Relaxed structures: Pm-3m VTc(111) on I4/mcm CuAl2(110)

4 cells of VTc(111) on 3 of CuAl2(110), with [1-10] along [1-13]; the film is strained by −0.3% and −2.3% in the plane and +1.5% along its normal. The learned potential PET-MAD placed the film on the substrate, for up to three pairs of terminations. DFT then relaxed up to 6 Å on each side of the interface, with the rest of the substrate held and the rest of the film rigid, and the same atoms of each slab alone.

The interface (36 Al, 18 Cu, 28 Tc and 28 V atoms), relaxed in r2SCAN+rVV10:
110
Lattice="7.1868 4.2355 0 -7.1868 4.2355 0 0 0 38.4" pbc="T T F"
Al -0.003 2.121 7.559
Al -2.399 6.357 7.559
Al 2.392 6.357 7.559
Cu -5.989 4.237 7.998
Cu -3.593 4.236 7.994
Cu -1.198 4.237 7.998
Cu 1.199 4.236 7.994
Cu 3.593 4.237 7.998
Cu 5.99 4.236 7.994
Al -2.396 2.119 8.707
Al 2.395 2.119 8.707
Al 0 6.355 8.707
Al -0.001 0.754 10.1
Al -4.793 3.489 10.099
Al -0.002 3.489 10.099
Al 4.79 3.489 10.099
Al -2.397 4.99 10.1
Al 2.394 4.99 10.1
Al -2.395 2.118 11.434
Al 2.396 2.118 11.434
Al 0 6.354 11.434
Cu -5.989 4.236 12.186
Cu -3.593 4.236 12.186
Cu -1.198 4.236 12.186
Cu 1.198 4.236 12.186
Cu 3.593 4.236 12.186
Cu 5.989 4.236 12.186
Al 0 2.118 12.955
Al -2.396 6.353 12.955
Al 2.396 6.353 12.955
Al -2.335 3.502 14.301
Al 0.044 5.026 14.299
Al 4.844 4.971 14.302
Al 0.036 7.691 14.301
Al 2.385 3.558 14.411
Al -4.792 4.908 14.408
Al 2.783 6.356 15.502
Al -2.749 6.362 15.601
Al 0.339 2.084 15.775
Cu 6.008 4.175 16.289
Cu -1.152 4.288 16.279
Cu -3.622 4.229 16.643
Cu 3.532 4.248 16.655
Cu 1.169 7.717 16.738
Cu 1.153 5.064 16.779
Al -1.886 2.122 17.138
Al -1.092 6.348 17.575
Al 2.661 2.114 18.004
Al 3.039 6.366 18.16
Al 0.148 0.764 18.317
Al 0.16 3.468 18.305
Al 4.656 4.168 18.97
Al -2.53 4.317 18.975
Al 0.815 6.365 19.192
Tc -5.017 4.243 19.744
Tc 2.17 4.242 19.735
Tc -1.456 2.125 19.876
Tc -1.479 6.362 20.073
V 3.31 2.126 20.648
V -0.246 4.234 20.749
V 3.36 6.361 20.719
V 6.94 4.251 20.755
Tc 0.963 2.126 21.611
Tc -2.657 4.23 21.665
Tc 4.528 4.256 21.664
Tc 0.971 6.359 21.708
V -1.427 2.126 22.505
V 2.173 4.229 22.467
V -5.013 4.256 22.468
V -1.441 6.36 22.549
Tc 3.367 2.125 23.364
Tc -0.221 4.239 23.377
Tc 6.966 4.247 23.377
Tc 3.376 6.361 23.381
V 0.994 2.125 24.212
V -2.609 4.237 24.242
V 4.577 4.249 24.242
V 1 6.36 24.242
Tc -1.404 2.125 25.114
Tc -4.999 4.245 25.112
Tc 2.188 4.24 25.112
Tc -1.407 6.361 25.119
V 3.404 2.126 26.009
V -0.19 4.243 26.009
V 6.997 4.243 26.009
V 3.404 6.361 26.009
Tc 1.016 2.124 26.886
Tc -2.578 4.242 26.886
Tc 4.609 4.242 26.886
Tc 1.016 6.36 26.886
V -1.375 2.125 27.716
V -4.968 4.243 27.716
V 2.218 4.243 27.716
V -1.375 6.361 27.716
Tc 3.419 2.124 28.62
Tc -0.174 4.242 28.62
Tc 7.012 4.242 28.62
Tc 3.419 6.36 28.62
V 1.023 2.126 29.548
V -2.571 4.244 29.548
V 4.616 4.244 29.548
V 1.023 6.362 29.548
Tc -1.365 2.123 30.27
Tc -4.958 4.241 30.27
Tc 2.228 4.241 30.27
Tc -1.365 6.359 30.27
V 3.431 2.125 31.017
V -0.163 4.243 31.017
V 7.024 4.243 31.017
V 3.43 6.361 31.017

The strained slab of Pm-3m VTc(111) alone (28 Tc and 28 V atoms), relaxed in r2SCAN+rVV10:
56
Lattice="7.1868 4.2355 0 -7.1868 4.2355 0 0 0 24" pbc="T T F"
Tc -1.472 2.123 6.496
Tc -5.066 4.24 6.496
Tc 2.121 4.24 6.496
Tc -1.472 6.358 6.497
V 3.337 2.123 7.231
V -0.256 4.241 7.231
V 6.931 4.241 7.231
V 3.337 6.359 7.231
Tc 0.927 2.123 8.03
Tc -2.667 4.241 8.03
Tc 4.52 4.241 8.03
Tc 0.927 6.359 8.03
V -1.454 2.123 8.861
V -5.047 4.241 8.861
V 2.14 4.241 8.861
V -1.454 6.359 8.861
Tc 3.341 2.123 9.774
Tc -0.253 4.241 9.774
Tc 6.934 4.241 9.774
Tc 3.341 6.358 9.774
V 0.954 2.123 10.661
V -2.639 4.241 10.661
V 4.547 4.241 10.661
V 0.954 6.359 10.661
Tc -1.438 2.123 11.536
Tc -5.031 4.241 11.536
Tc 2.156 4.241 11.536
Tc -1.438 6.359 11.536
V 3.373 2.124 12.435
V -0.221 4.241 12.435
V 6.966 4.241 12.435
V 3.373 6.359 12.435
Tc 0.985 2.123 13.312
Tc -2.609 4.24 13.312
Tc 4.578 4.24 13.312
Tc 0.985 6.358 13.312
V -1.406 2.123 14.142
V -5 4.241 14.142
V 2.187 4.241 14.142
V -1.406 6.359 14.142
Tc 3.388 2.123 15.046
Tc -0.206 4.24 15.046
Tc 6.981 4.24 15.046
Tc 3.388 6.358 15.046
V 0.992 2.124 15.975
V -2.602 4.242 15.975
V 4.585 4.242 15.975
V 0.992 6.36 15.975
Tc -1.396 2.122 16.697
Tc -4.989 4.239 16.697
Tc 2.197 4.239 16.697
Tc -1.396 6.357 16.697
V 3.399 2.123 17.443
V -0.194 4.241 17.443
V 6.993 4.241 17.443
V 3.399 6.359 17.443

The interface (36 Al, 18 Cu, 28 Tc and 28 V atoms), relaxed in r2SCAN+rVV10:
110
Lattice="7.1868 4.2355 0 -7.1868 4.2355 0 0 0 38.4" pbc="T T F"
Al -0.008 0.748 7.443
Al -4.796 3.498 7.441
Al -0.005 3.498 7.441
Al 4.786 3.497 7.441
Al -2.404 4.984 7.443
Al 2.387 4.984 7.443
Al -2.4 2.121 8.692
Al 2.391 2.121 8.692
Al -0.004 6.357 8.692
Cu -5.992 4.241 9.577
Cu -3.597 4.24 9.58
Cu -1.201 4.241 9.577
Cu 1.194 4.24 9.58
Cu 3.59 4.241 9.577
Cu 5.985 4.24 9.58
Al -0.005 2.123 10.281
Al -2.401 6.359 10.281
Al 2.39 6.359 10.281
Al -2.398 3.469 11.674
Al 2.393 3.469 11.674
Al -4.794 5.017 11.676
Al -0.003 5.017 11.676
Al 4.788 5.017 11.676
Al -0.002 7.705 11.674
Al 0 2.118 13.001
Al -2.396 6.353 13.001
Al 2.396 6.353 13.001
Cu -3.636 4.199 13.739
Cu -6.026 4.22 13.774
Cu 1.171 4.284 13.81
Cu 3.593 4.322 13.781
Cu 5.976 4.274 13.805
Cu -1.222 4.124 13.888
Al 2.535 2.151 14.427
Al -0.046 6.386 14.728
Al -2.589 2.103 14.842
Al 0.423 2.824 15.731
Al -2.587 5.12 15.714
Al 4.84 3.515 15.848
Al 2.302 4.966 15.992
Al -5.315 4.255 16.114
Cu -1.635 3.13 16.818
Cu 2.868 2.523 17.126
Al -0.526 0.715 17.333
Al -0.377 5.191 17.332
Cu -3.954 2.594 17.35
Cu 0.823 7.178 18.121
Cu 0.535 2.909 18.229
Al 4.169 4.655 18.18
Al -2.963 4.916 18.283
Cu -1.624 6.983 18.895
Al 1.753 4.94 19.107
Al -5.449 4.994 19.093
Al -1.802 2.711 19.212
Tc 3.005 2.796 19.892
Tc -0.628 0.652 19.968
Tc -4.218 2.813 19.958
Tc -0.632 4.893 19.959
V 0.567 7.021 20.74
V 0.61 2.789 20.775
V -3.022 4.911 20.839
V 4.16 4.889 20.786
Tc -5.409 4.91 21.734
Tc 1.782 4.904 21.727
Tc -1.819 7.02 21.707
Tc -1.808 2.787 21.764
V -0.601 0.665 22.55
V -0.597 4.906 22.548
V -4.206 2.785 22.55
V 2.995 2.793 22.559
Tc 0.608 2.79 23.45
Tc -2.992 4.91 23.446
Tc 4.195 4.903 23.44
Tc 0.596 7.023 23.436
V -1.779 2.789 24.304
V -5.371 4.904 24.301
V 1.816 4.909 24.303
V -1.776 7.023 24.291
Tc -0.58 0.671 25.18
Tc -4.176 2.788 25.175
Tc 3.015 2.788 25.176
Tc -0.58 4.907 25.18
V 0.634 2.79 26.071
V -2.96 4.908 26.071
V 4.227 4.908 26.071
V 0.634 7.026 26.071
Tc -1.754 2.789 26.948
Tc -5.348 4.907 26.948
Tc 1.839 4.907 26.948
Tc -1.754 7.024 26.948
V -0.552 0.672 27.778
V -4.145 2.789 27.778
V 3.042 2.789 27.778
V -0.552 4.907 27.778
Tc 0.649 2.789 28.682
Tc -2.945 4.907 28.682
Tc 4.242 4.907 28.682
Tc 0.649 7.024 28.682
V -1.747 2.79 29.61
V -5.341 4.908 29.61
V 1.846 4.908 29.61
V -1.747 7.026 29.61
Tc -0.541 0.67 30.332
Tc -4.135 2.788 30.332
Tc 3.052 2.788 30.332
Tc -0.542 4.906 30.332
V 0.66 2.79 31.079
V -2.933 4.907 31.079
V 4.254 4.907 31.079
V 0.66 7.025 31.079

The interface (36 Al, 18 Cu, 28 Tc and 28 V atoms), relaxed in r2SCAN+rVV10:
110
Lattice="7.1868 4.2355 0 -7.1868 4.2355 0 0 0 38.4" pbc="T T F"
Al -0.008 0.748 7.41
Al -4.796 3.498 7.408
Al -0.005 3.498 7.408
Al 4.786 3.497 7.408
Al -2.404 4.984 7.41
Al 2.387 4.984 7.41
Al -2.4 2.121 8.659
Al 2.391 2.121 8.659
Al -0.004 6.357 8.659
Cu -5.992 4.241 9.544
Cu -3.597 4.24 9.547
Cu -1.201 4.241 9.544
Cu 1.194 4.24 9.547
Cu 3.59 4.241 9.544
Cu 5.985 4.24 9.547
Al -0.005 2.123 10.247
Al -2.401 6.359 10.247
Al 2.39 6.359 10.247
Al -2.398 3.469 11.64
Al 2.393 3.469 11.64
Al -4.794 5.017 11.643
Al -0.003 5.017 11.643
Al 4.788 5.017 11.643
Al -0.002 7.705 11.64
Al 0 2.118 12.967
Al -2.396 6.353 12.967
Al 2.396 6.353 12.967
Cu 1.189 4.17 13.695
Cu -5.994 4.305 13.703
Cu -1.218 4.225 13.751
Cu 3.594 4.169 13.815
Cu 5.971 4.244 13.753
Cu -3.593 4.303 13.818
Al 0.022 6.354 14.24
Al -2.422 2.116 14.565
Al 2.388 2.122 14.87
Al -4.819 3.452 15.748
Al 2.357 5.023 15.733
Al -0.07 3.481 15.844
Al -0.068 0.735 15.856
Al 4.692 3.512 16.088
Al -2.488 4.946 16.097
Al -0.146 6.341 16.785
Al -2.15 2.116 17.273
Cu -5.882 4.209 17.727
Cu 1.342 4.174 17.708
Al 2.763 2.074 18.02
Cu 6.065 4.162 18.142
Cu -1.089 4.287 18.142
Al 2.556 6.314 18.24
Al 0.148 2.087 18.976
Cu -3.448 4.198 18.981
Cu 3.725 4.192 19.013
Al 0.099 6.332 19.293
V -2.292 2.082 19.975
V -2.339 6.314 20.026
V -5.828 4.223 20.143
V 1.349 4.186 20.134
Tc 2.532 2.085 20.788
Tc -1.089 4.196 20.775
Tc 6.098 4.205 20.776
Tc 2.53 6.317 20.82
V 0.106 2.083 21.721
V -3.458 4.184 21.716
V 3.728 4.216 21.721
V 0.114 6.319 21.815
Tc -2.257 2.082 22.537
Tc -2.262 6.318 22.533
Tc -5.855 4.206 22.58
Tc 1.331 4.195 22.577
V 2.535 2.082 23.451
V -1.075 4.191 23.469
V 6.112 4.21 23.47
V 2.546 6.318 23.475
Tc 0.147 2.083 24.32
Tc -3.443 4.203 24.32
Tc 3.744 4.197 24.32
Tc 0.144 6.318 24.33
V -2.248 2.082 25.187
V -5.843 4.204 25.186
V 1.344 4.196 25.185
V -2.254 6.317 25.191
Tc 2.562 2.082 26.087
Tc -1.031 4.2 26.087
Tc 6.155 4.2 26.087
Tc 2.562 6.318 26.087
V 0.173 2.082 26.957
V -3.421 4.199 26.957
V 3.766 4.199 26.957
V 0.173 6.317 26.957
Tc -2.218 2.082 27.82
Tc -5.811 4.199 27.82
Tc 1.376 4.199 27.82
Tc -2.218 6.317 27.82
V 2.579 2.081 28.72
V -1.014 4.199 28.72
V 6.172 4.199 28.72
V 2.579 6.317 28.72
Tc 0.188 2.08 29.564
Tc -3.406 4.198 29.564
Tc 3.781 4.198 29.564
Tc 0.188 6.316 29.564
V -2.204 2.079 30.364
V -5.798 4.197 30.364
V 1.389 4.197 30.364
V -2.204 6.315 30.364
Tc 2.596 2.075 31.099
Tc -0.997 4.193 31.099
Tc 6.19 4.193 31.099
Tc 2.596 6.311 31.099

The strained slab of Pm-3m VTc(111) alone (28 Tc and 28 V atoms), relaxed in r2SCAN+rVV10:
56
Lattice="7.1868 4.2355 0 -7.1868 4.2355 0 0 0 24" pbc="T T F"
V -2.302 2.081 6.497
V -5.895 4.199 6.497
V 1.291 4.199 6.497
V -2.302 6.317 6.497
Tc 2.482 2.081 7.233
Tc -1.111 4.199 7.233
Tc 6.076 4.199 7.233
Tc 2.482 6.317 7.233
V 0.088 2.081 7.964
V -3.506 4.199 7.964
V 3.681 4.199 7.963
V 0.088 6.317 7.963
Tc -2.298 2.081 8.912
Tc -5.891 4.199 8.912
Tc 1.296 4.199 8.912
Tc -2.298 6.317 8.912
V 2.501 2.081 9.777
V -1.092 4.199 9.777
V 6.094 4.199 9.777
V 2.501 6.317 9.777
Tc 0.12 2.081 10.663
Tc -3.473 4.199 10.663
Tc 3.714 4.199 10.663
Tc 0.12 6.317 10.663
V -2.27 2.081 11.527
V -5.863 4.199 11.527
V 1.324 4.199 11.527
V -2.27 6.316 11.527
Tc 2.54 2.081 12.432
Tc -1.054 4.199 12.432
Tc 6.133 4.199 12.432
Tc 2.54 6.317 12.432
V 0.151 2.08 13.302
V -3.443 4.198 13.302
V 3.744 4.198 13.302
V 0.15 6.316 13.302
Tc -2.24 2.08 14.165
Tc -5.833 4.198 14.165
Tc 1.354 4.198 14.165
Tc -2.24 6.316 14.165
V 2.557 2.08 15.065
V -1.037 4.198 15.065
V 6.15 4.198 15.065
V 2.557 6.316 15.065
Tc 0.166 2.079 15.909
Tc -3.428 4.197 15.909
Tc 3.759 4.197 15.909
Tc 0.166 6.315 15.909
V -2.227 2.078 16.709
V -5.82 4.196 16.709
V 1.367 4.196 16.709
V -2.227 6.314 16.709
Tc 2.574 2.074 17.444
Tc -1.019 4.192 17.444
Tc 6.168 4.192 17.444
Tc 2.574 6.309 17.444
